Relaxed structures: HgSb2

The amount of Bi in HgSb2 was varied, by putting it in place of one Sb atom in cells of 27, 18 and 9 atoms. In each cell the atoms and the lattice relaxed.

HgSb2 (P-3m1), relaxed in HSE06 (our DFT code):
{"group": "P-3m1", "cell": {"a": 4.233, "c": 5.821}, "sites": [["Hg", "1a", 0, 0, 0], ["Sb", "2d", "1/3", "2/3", 0.3626]]}

HgSb2 (P-3m1), relaxed in HSE03 (our DFT code):
{"group": "P-3m1", "cell": {"a": 4.242, "c": 5.794}, "sites": [["Hg", "1a", 0, 0, 0], ["Sb", "2d", "1/3", "2/3", 0.3616]]}

HgSb2 (P-3m1), relaxed in rev-vdW-DF2 (CP2K):
{"group": "P-3m1", "cell": {"a": 4.329, "c": 5.694}, "sites": [["Hg", "1a", 0, 0, 0], ["Sb", "2d", "1/3", "2/3", 0.3557]]}

Bi substituting for Sb in HgSb2 (P-3m1), 5.56% Bi, relaxed in r2SCAN (our DFT code):
{"group": "R3m", "cell": {"a": 12.774, "c": 17.21}, "sites": [["Bi", "3a", 0, 0, 0.6626], ["Hg", "9b", 0.2201, 0.4402, 0.4454], ["Hg", "9b", 0.2217, 0.4433, 0.7776], ["Hg", "9b", 0.2217, 0.1109, 0.4447], ["Sb", "3a", 0, 0, 0.3245], ["Sb", "3a", 0, 0, 0.992], ["Sb", "9b", 0.1069, 0.5535, 0.2292], ["Sb", "9b", 0.111, 0.222, 0.898], ["Sb", "9b", 0.111, 0.222, 0.2305], ["Sb", "18c", 0, 0.3335, 0.6574]]}

Bi substituting for Sb in HgSb2 (P-3m1), 5.56% Bi, relaxed in PBEsol (our DFT code):
{"group": "R3m", "cell": {"a": 12.601, "c": 16.56}, "sites": [["Bi", "3a", 0, 0, 0.6673], ["Hg", "9b", 0.2191, 0.4382, 0.446], ["Hg", "9b", 0.2217, 0.1109, 0.4443], ["Hg", "9b", 0.222, 0.4439, 0.7774], ["Sb", "3a", 0, 0, 0.3278], ["Sb", "3a", 0, 0, 0.9948], ["Sb", "9b", 0.109, 0.5545, 0.2264], ["Sb", "9b", 0.111, 0.222, 0.2268], ["Sb", "9b", 0.1111, 0.5556, 0.5607], ["Sb", "18c", 0, 0.3336, 0.6608]]}

Bi substituting for Sb in HgSb2 (P-3m1), 5.56% Bi, relaxed in HSE06 (our DFT code):
{"group": "R3m", "cell": {"a": 12.664, "c": 17.489}, "sites": [["Bi", "3a", 0, 0, 0.9953], ["Hg", "9b", 0.2199, 0.4398, 0.7789], ["Hg", "9b", 0.2217, 0.4433, 0.1109], ["Hg", "9b", 0.2218, 0.1109, 0.7778], ["Sb", "3a", 0, 0, 0.3245], ["Sb", "3a", 0, 0, 0.6568], ["Sb", "9b", 0.1072, 0.5536, 0.5635], ["Sb", "9b", 0.111, 0.2221, 0.2323], ["Sb", "9b", 0.1111, 0.2221, 0.5646], ["Sb", "18c", 0, 0.3334, 0.9899]]}

Bi substituting for Sb in HgSb2 (P-3m1), 5.56% Bi, relaxed in HSE03 (our DFT code):
{"group": "R3m", "cell": {"a": 12.689, "c": 17.456}, "sites": [["Bi", "3a", 0, 0, 0.662], ["Hg", "9b", 0.22, 0.4399, 0.4456], ["Hg", "9b", 0.2217, 0.4434, 0.7776], ["Hg", "9b", 0.2218, 0.1109, 0.4445], ["Sb", "3a", 0, 0, 0.3237], ["Sb", "3a", 0, 0, 0.9912], ["Sb", "9b", 0.1072, 0.5536, 0.23], ["Sb", "9b", 0.1111, 0.2221, 0.2311], ["Sb", "9b", 0.1111, 0.2222, 0.8987], ["Sb", "18c", 0, 0.3332, 0.9901]]}

Bi substituting for Sb in HgSb2 (P-3m1), 5.56% Bi, relaxed in rev-vdW-DF2 (CP2K):
{"group": "R3m", "cell": {"a": 12.976, "c": 17.249}, "sites": [["Bi", "3a", 0, 0, 0.9961], ["Hg", "9b", 0.2203, 0.4405, 0.7789], ["Hg", "9b", 0.2214, 0.1107, 0.7777], ["Hg", "9b", 0.2214, 0.4429, 0.1111], ["Sb", "3a", 0, 0, 0.3265], ["Sb", "3a", 0, 0, 0.6579], ["Sb", "9b", 0.1076, 0.5538, 0.5621], ["Sb", "9b", 0.1108, 0.2216, 0.2309], ["Sb", "9b", 0.1111, 0.5555, 0.2295], ["Sb", "18c", 0.0003, 0.3336, 0.3248]]}

Bi substituting for Sb in HgSb2 (P-3m1), 8.33% Bi, relaxed in r2SCAN (our DFT code):
{"group": "P31m", "cell": {"a": 7.428, "c": 11.418}, "sites": [["Bi", "1a", 0, 0, 0.1764], ["Hg", "3c", 0, 0.6591, 0.9973], ["Hg", "3c", 0, 0.668, 0.5012], ["Sb", "1a", 0, 0, 0.6767], ["Sb", "2b", "1/3", "2/3", 0.183], ["Sb", "2b", "1/3", "2/3", 0.6795], ["Sb", "3c", 0, 0.3329, 0.8187], ["Sb", "3c", 0, 0.34, 0.3234]]}

Bi substituting for Sb in HgSb2 (P-3m1), 8.33% Bi, relaxed in PBEsol (our DFT code):
{"group": "P31m", "cell": {"a": 7.291, "c": 10.981}, "sites": [["Bi", "1a", 0, 0, 0.83], ["Hg", "3c", 0, 0.3327, 0.499], ["Hg", "3c", 0, 0.3423, 0.0028], ["Sb", "1a", 0, 0, 0.33], ["Sb", "2b", "1/3", "2/3", 0.3261], ["Sb", "2b", "1/3", "2/3", 0.8241], ["Sb", "3c", 0, 0.6604, 0.6703], ["Sb", "3c", 0, 0.6683, 0.1744]]}

Bi substituting for Sb in HgSb2 (P-3m1), 8.33% Bi, relaxed in HSE06 (our DFT code):
{"group": "P31m", "cell": {"a": 7.393, "c": 11.597}, "sites": [["Bi", "1a", 0, 0, 0.1785], ["Hg", "3c", 0, 0.6592, 0.9973], ["Hg", "3c", 0, 0.6676, 0.5011], ["Sb", "1a", 0, 0, 0.6785], ["Sb", "2b", "1/3", "2/3", 0.185], ["Sb", "2b", "1/3", "2/3", 0.6812], ["Sb", "3c", 0, 0.333, 0.8167], ["Sb", "3c", 0, 0.3403, 0.3217]]}

Bi substituting for Sb in HgSb2 (P-3m1), 8.33% Bi, relaxed in HSE03 (our DFT code):
{"group": "P31m", "cell": {"a": 7.401, "c": 11.551}, "sites": [["Bi", "1a", 0, 0, 0.1777], ["Hg", "3c", 0, 0.659, 0.9973], ["Hg", "3c", 0, 0.6679, 0.5012], ["Sb", "1a", 0, 0, 0.678], ["Sb", "2b", "1/3", "2/3", 0.1842], ["Sb", "2b", "1/3", "2/3", 0.6808], ["Sb", "3c", 0, 0.333, 0.8175], ["Sb", "3c", 0, 0.3404, 0.3222]]}

Bi substituting for Sb in HgSb2 (P-3m1), 8.33% Bi, relaxed in rev-vdW-DF2 (CP2K):
{"group": "P31m", "cell": {"a": 7.526, "c": 11.458}, "sites": [["Bi", "1a", 0, 0, 0.8247], ["Hg", "3c", 0, 0.3321, 0.4991], ["Hg", "3c", 0, 0.3406, 0.0025], ["Sb", "1a", 0, 0, 0.3242], ["Sb", "2b", "1/3", "2/3", 0.3217], ["Sb", "2b", "1/3", "2/3", 0.8185], ["Sb", "3c", 0, 0.6609, 0.6755], ["Sb", "3c", 0, 0.6673, 0.1799]]}

Bi substituting for Sb in HgSb2 (P-3m1), 16.7% Bi, relaxed in r2SCAN (our DFT code) (doubtful):
9
Lattice="4.3032 0 5.6845 -2.1516 3.7267 5.6845 -2.1516 -3.7267 5.6845" pbc="T T T"
Hg 0.051 0.046 5.667
Hg -2.137 3.659 5.667
Bi -2.152 -1.242 7.685
Sb 2.152 -1.242 7.74
Sb 0 2.484 7.737
Sb 0.047 -2.51 9.35
Sb 2.106 1.215 9.35
Sb -2.153 1.296 9.35
Hg -0.065 0.021 11.352

Bi substituting for Sb in HgSb2 (P-3m1), 16.7% Bi, relaxed in PBEsol (our DFT code):
9
Lattice="4.1935 0 5.5214 -2.0968 3.6317 5.5214 -2.0968 -3.6317 5.5214" pbc="T T T"
Hg 0.051 0.049 5.503
Hg -2.08 3.563 5.503
Bi -2.097 -1.211 7.397
Sb 2.097 -1.211 7.425
Sb 0 2.421 7.44
Sb 0.055 -2.439 9.162
Sb 2.053 1.172 9.162
Sb -2.109 1.268 9.162
Hg -0.068 0.02 11.024

Bi substituting for Sb in HgSb2 (P-3m1), 16.7% Bi, relaxed in HSE06 (our DFT code):
9
Lattice="4.2763 0 5.7607 -2.1381 3.7034 5.7607 -2.1381 -3.7034 5.7607" pbc="T T T"
Hg 0.053 0.043 5.743
Hg -2.127 3.636 5.743
Bi -2.138 -1.234 7.804
Sb 2.138 -1.234 7.859
Sb 0 2.469 7.858
Sb 0.047 -2.496 9.46
Sb 2.091 1.207 9.46
Sb -2.138 1.289 9.46
Hg -0.064 0.024 11.503

Bi substituting for Sb in HgSb2 (P-3m1), 16.7% Bi, relaxed in HSE03 (our DFT code):
9
Lattice="4.2811 0 5.7524 -2.1405 3.7075 5.7524 -2.1405 -3.7075 5.7524" pbc="T T T"
Hg 0.052 0.043 5.734
Hg -2.129 3.641 5.734
Bi -2.141 -1.236 7.79
Sb 2.141 -1.236 7.843
Sb 0 2.472 7.841
Sb 0.048 -2.499 9.451
Sb 2.093 1.208 9.451
Sb -2.141 1.291 9.451
Hg -0.063 0.023 11.486

Bi substituting for Sb in HgSb2 (P-3m1), 16.7% Bi, relaxed in rev-vdW-DF2 (CP2K):
9
Lattice="4.3599 0 5.7124 -2.1799 3.7758 5.7124 -2.1799 -3.7758 5.7124" pbc="T T T"
Hg 0.048 0.046 5.695
Hg -2.164 3.712 5.695
Bi -2.18 -1.259 7.714
Sb 2.18 -1.259 7.758
Sb 0 2.517 7.765
Sb 0.045 -2.538 9.409
Sb 2.139 1.23 9.409
Sb -2.185 1.308 9.409
Hg -0.063 0.018 11.407
